Relaxed structures from a DFT study of H2S adsorbed on hydroxylated monoclinic HfO2(001), with 7.6 bridging OH per nm²

They can include metastable forms and reference structures, such as a clean host or a free molecule. Learned potentials proposed many of the starting structures, and made any amorphous part.

A slab (H18Hf32O72S), relaxed in r2SCAN+rVV10 with the first 36 atoms held:
123
Lattice="10.179 0 0 0 10.3684 0 0 0 28" pbc="T T F"
H 3.292 1.962 5
H 8.381 1.962 5.001
H 3.289 7.146 5
H 8.379 7.145 5
O 3.831 1.323 5.473
O 8.92 1.323 5.473
O 3.829 6.508 5.472
O 8.919 6.507 5.472
H 0.565 0.193 5.641
H 5.654 0.192 5.641
H 0.564 5.377 5.64
H 5.653 5.374 5.643
O 4.339 3.885 5.775
O 9.429 3.885 5.775
O 4.34 9.069 5.774
O 9.429 9.069 5.774
O 1.188 0.791 6.1
O 6.277 0.791 6.099
O 1.187 5.975 6.099
O 6.276 5.973 6.1
Hf 2.993 4.966 6.691
Hf 8.083 4.966 6.691
Hf 2.994 10.15 6.691
Hf 8.083 10.15 6.691
Hf 5.069 2.405 6.925
Hf 10.159 2.406 6.925
Hf 5.069 7.59 6.924
Hf 10.158 7.59 6.924
O 1.733 3.438 7.218
O 6.823 3.437 7.218
O 1.733 8.621 7.218
O 6.823 8.621 7.218
O 3.591 1.225 8.029
O 8.681 1.225 8.029
O 3.591 6.409 8.028
O 8.681 6.409 8.028
O 4.034 3.887 8.311
O 9.123 3.887 8.311
O 4.037 9.072 8.311
O 9.122 9.072 8.315
O 0.812 1.647 8.837
O 5.905 1.643 8.836
O 0.814 6.83 8.835
O 5.904 6.828 8.834
Hf 2.464 2.77 9.201
Hf 7.553 2.772 9.203
Hf 2.463 7.956 9.2
Hf 7.549 7.958 9.205
Hf 4.705 0.215 9.659
Hf 9.789 0.218 9.656
Hf 4.698 5.402 9.653
Hf 9.787 5.402 9.654
O 1.297 4.259 9.942
O 6.385 4.257 9.946
O 1.303 9.452 9.935
O 6.392 9.444 9.955
O 3.132 1.326 10.599
O 8.217 1.327 10.603
O 3.13 6.511 10.594
O 8.217 6.514 10.597
O 3.619 3.838 10.873
O 8.709 3.838 10.873
O 3.627 9.021 10.873
O 8.713 9.027 10.886
O 0.359 0.898 11.536
O 5.453 0.9 11.542
O 0.354 6.08 11.532
O 5.453 6.089 11.53
Hf 2.051 4.947 11.812
Hf 7.144 4.949 11.817
Hf 2.053 10.127 11.814
Hf 7.156 10.139 11.837
Hf 4.277 2.395 12.269
Hf 9.372 2.396 12.274
Hf 4.299 7.587 12.267
Hf 9.374 7.585 12.273
O 0.855 3.51 12.624
O 5.935 3.513 12.624
O 0.885 8.654 12.586
O 5.968 8.687 12.626
O 2.695 1.277 13.172
O 7.8 1.289 13.188
O 2.728 6.459 13.161
O 7.796 6.469 13.172
O 3.164 3.944 13.434
O 8.252 3.951 13.429
O 3.182 9.129 13.431
O 8.282 9.146 13.473
O 4.967 1.77 14.268
O 10.075 1.772 14.263
O 5.006 6.945 14.274
O 10.101 6.922 14.256
Hf 1.671 2.761 14.537
Hf 6.746 2.76 14.533
Hf 1.692 7.918 14.512
Hf 6.77 7.959 14.549
Hf 3.73 0.212 14.788
Hf 3.755 5.392 14.782
Hf 8.834 5.396 14.78
Hf 8.837 0.245 14.857
O 0.504 9.544 15.23
O 0.478 4.394 15.344
O 5.57 4.402 15.348
O 5.558 9.593 15.323
O 2.369 1.282 15.725
O 7.357 1.258 15.709
O 2.404 6.459 15.711
O 7.502 6.484 15.72
H 1.1 10.155 15.704
H 6.181 10.259 15.701
H 1.104 5.01 15.778
H 6.196 5.01 15.793
O 2.924 3.837 15.989
O 8.007 3.832 15.973
O 2.909 9.021 15.995
O 8.001 9.031 16.038
H 3.475 3.187 16.431
H 8.552 8.341 16.418
H 3.466 8.37 16.429
H 8.558 3.243 16.493
S 9.689 1.193 17.504
H 0.631 0.572 17.914
H 8.855 0.323 18.094

A slab (H18Hf32O72S), relaxed in r2SCAN+rVV10 with the first 36 atoms held:
123
Lattice="10.179 0 0 0 10.3684 0 0 0 28" pbc="T T F"
H 3.292 1.962 5
H 8.381 1.962 5.001
H 3.289 7.146 5
H 8.379 7.145 5
O 3.831 1.323 5.473
O 8.92 1.323 5.473
O 3.829 6.508 5.472
O 8.919 6.507 5.472
H 0.565 0.193 5.641
H 5.654 0.192 5.641
H 0.564 5.377 5.64
H 5.653 5.374 5.643
O 4.339 3.885 5.775
O 9.429 3.885 5.775
O 4.34 9.069 5.774
O 9.429 9.069 5.774
O 1.188 0.791 6.1
O 6.277 0.791 6.099
O 1.187 5.975 6.099
O 6.276 5.973 6.1
Hf 2.993 4.966 6.691
Hf 8.083 4.966 6.691
Hf 2.994 10.15 6.691
Hf 8.083 10.15 6.691
Hf 5.069 2.405 6.925
Hf 10.159 2.406 6.925
Hf 5.069 7.59 6.924
Hf 10.158 7.59 6.924
O 1.733 3.438 7.218
O 6.823 3.437 7.218
O 1.733 8.621 7.218
O 6.823 8.621 7.218
O 3.591 1.225 8.029
O 8.681 1.225 8.029
O 3.591 6.409 8.028
O 8.681 6.409 8.028
O 4.032 3.888 8.315
O 9.126 3.888 8.311
O 4.034 9.071 8.31
O 9.124 9.071 8.31
O 0.814 1.645 8.835
O 5.903 1.645 8.836
O 0.815 6.827 8.836
O 5.901 6.831 8.838
Hf 2.46 2.774 9.206
Hf 7.553 2.772 9.201
Hf 2.464 7.955 9.202
Hf 7.553 7.954 9.2
Hf 4.697 0.218 9.654
Hf 9.788 0.217 9.652
Hf 4.699 5.402 9.656
Hf 9.796 5.399 9.659
O 6.393 4.269 9.934
O 1.297 9.442 9.944
O 6.386 9.443 9.942
O 1.303 4.261 9.955
O 3.127 1.329 10.598
O 8.219 1.326 10.594
O 3.128 6.511 10.603
O 8.222 6.51 10.598
O 3.625 3.842 10.886
O 8.717 3.836 10.872
O 3.621 9.02 10.872
O 8.708 9.022 10.871
O 0.364 0.904 11.528
O 5.442 0.894 11.534
O 0.362 6.083 11.544
O 5.448 6.08 11.54
Hf 7.143 4.942 11.813
Hf 2.069 4.954 11.84
Hf 2.057 10.133 11.815
Hf 7.141 10.132 11.811
Hf 4.286 2.403 12.274
Hf 9.389 2.401 12.266
Hf 4.28 7.579 12.276
Hf 9.367 7.579 12.267
O 0.88 3.499 12.624
O 5.979 3.465 12.584
O 0.845 8.698 12.62
O 5.946 8.69 12.625
O 2.709 1.287 13.172
O 7.817 1.275 13.161
O 2.712 6.475 13.188
O 7.783 6.461 13.172
O 8.273 3.946 13.428
O 3.164 9.136 13.426
O 8.255 9.13 13.431
O 3.192 3.968 13.473
O 5.01 1.739 14.259
O 10.095 1.757 14.27
O 4.982 6.962 14.282
O 10.051 6.959 14.265
Hf 6.782 2.731 14.513
Hf 1.686 2.764 14.544
Hf 1.651 7.949 14.531
Hf 6.764 7.946 14.53
Hf 3.745 0.209 14.78
Hf 8.847 0.206 14.782
Hf 8.831 5.388 14.784
Hf 3.738 5.431 14.874
O 5.599 4.369 15.223
O 0.472 4.406 15.313
O 5.574 9.576 15.345
O 0.488 9.591 15.353
H 6.221 4.998 15.64
O 2.393 1.272 15.717
O 7.49 1.266 15.71
H 1.094 5.064 15.706
O 2.257 6.449 15.7
O 7.463 6.458 15.725
H 1.114 10.219 15.773
H 6.2 10.201 15.768
O 2.906 3.829 16.015
O 8.005 3.831 15.985
O 2.944 9 15.979
O 8.021 9.01 15.985
H 3.559 8.336 16.304
H 8.587 8.367 16.418
H 3.409 3.186 16.52
H 8.546 3.19 16.452
H 6.048 6.393 17.299
S 4.774 6.042 17.612
H 4.418 7.293 17.951

A slab (H18Hf32O72S), relaxed in r2SCAN+rVV10 with the first 36 atoms held:
123
Lattice="10.179 0 0 0 10.3684 0 0 0 28" pbc="T T F"
H 3.292 1.962 5
H 8.381 1.962 5.001
H 3.289 7.146 5
H 8.379 7.145 5
O 3.831 1.323 5.473
O 8.92 1.323 5.473
O 3.829 6.508 5.472
O 8.919 6.507 5.472
H 0.565 0.193 5.641
H 5.654 0.192 5.641
H 0.564 5.377 5.64
H 5.653 5.374 5.643
O 4.339 3.885 5.775
O 9.429 3.885 5.775
O 4.34 9.069 5.774
O 9.429 9.069 5.774
O 1.188 0.791 6.1
O 6.277 0.791 6.099
O 1.187 5.975 6.099
O 6.276 5.973 6.1
Hf 2.993 4.966 6.691
Hf 8.083 4.966 6.691
Hf 2.994 10.15 6.691
Hf 8.083 10.15 6.691
Hf 5.069 2.405 6.925
Hf 10.159 2.406 6.925
Hf 5.069 7.59 6.924
Hf 10.158 7.59 6.924
O 1.733 3.438 7.218
O 6.823 3.437 7.218
O 1.733 8.621 7.218
O 6.823 8.621 7.218
O 3.591 1.225 8.029
O 8.681 1.225 8.029
O 3.591 6.409 8.028
O 8.681 6.409 8.028
O 4.033 3.887 8.311
O 9.124 3.887 8.311
O 4.032 9.072 8.315
O 9.126 9.072 8.311
O 0.816 1.643 8.836
O 5.902 1.646 8.836
O 0.814 6.828 8.834
O 5.903 6.83 8.835
Hf 2.463 2.772 9.203
Hf 7.553 2.77 9.2
Hf 2.46 7.958 9.205
Hf 7.553 7.956 9.201
Hf 4.699 0.218 9.656
Hf 9.795 0.215 9.659
Hf 4.698 5.402 9.654
Hf 9.788 5.401 9.653
O 1.296 4.257 9.946
O 6.386 4.258 9.942
O 6.393 9.451 9.936
O 1.302 9.444 9.955
O 3.128 1.327 10.603
O 8.222 1.326 10.599
O 3.127 6.514 10.598
O 8.219 6.511 10.594
O 3.62 3.838 10.874
O 8.709 3.838 10.873
O 3.624 9.027 10.887
O 8.717 9.021 10.874
O 0.364 0.901 11.542
O 5.449 0.898 11.536
O 0.363 6.089 11.53
O 5.444 6.08 11.532
Hf 2.055 4.949 11.817
Hf 7.141 4.947 11.813
Hf 2.067 10.138 11.838
Hf 7.143 10.127 11.814
Hf 4.283 2.396 12.274
Hf 9.368 2.395 12.27
Hf 4.285 7.585 12.273
Hf 9.388 7.587 12.268
O 0.846 3.514 12.625
O 5.944 3.51 12.624
O 0.878 8.687 12.627
O 5.974 8.655 12.588
O 2.71 1.289 13.189
O 7.785 1.277 13.172
O 2.707 6.469 13.172
O 7.817 6.459 13.161
O 8.254 3.944 13.434
O 3.163 3.95 13.43
O 8.271 9.129 13.432
O 3.192 9.146 13.474
O 4.987 1.771 14.263
O 10.057 1.77 14.268
O 5.011 6.922 14.257
O 10.095 6.945 14.274
Hf 1.657 2.761 14.534
Hf 6.761 2.761 14.537
Hf 6.781 7.918 14.514
Hf 1.681 7.958 14.55
Hf 8.82 0.212 14.789
Hf 3.745 5.396 14.78
Hf 8.845 5.391 14.783
Hf 3.747 0.245 14.858
O 5.592 9.543 15.234
O 0.481 4.402 15.35
O 5.568 4.393 15.345
O 0.468 9.592 15.325
O 2.269 1.26 15.71
O 7.458 1.281 15.724
O 2.413 6.483 15.72
O 7.495 6.46 15.712
H 6.19 10.156 15.704
H 1.091 10.255 15.706
H 1.107 5.009 15.795
H 6.193 5.007 15.783
O 2.918 3.833 15.975
O 8.014 3.836 15.989
O 2.912 9.031 16.039
O 7.999 9.022 15.996
H 8.566 3.187 16.433
H 3.466 8.343 16.417
H 8.556 8.371 16.43
H 3.47 3.245 16.494
S 4.597 1.199 17.502
H 5.72 0.587 17.92
H 3.765 0.332 18.099
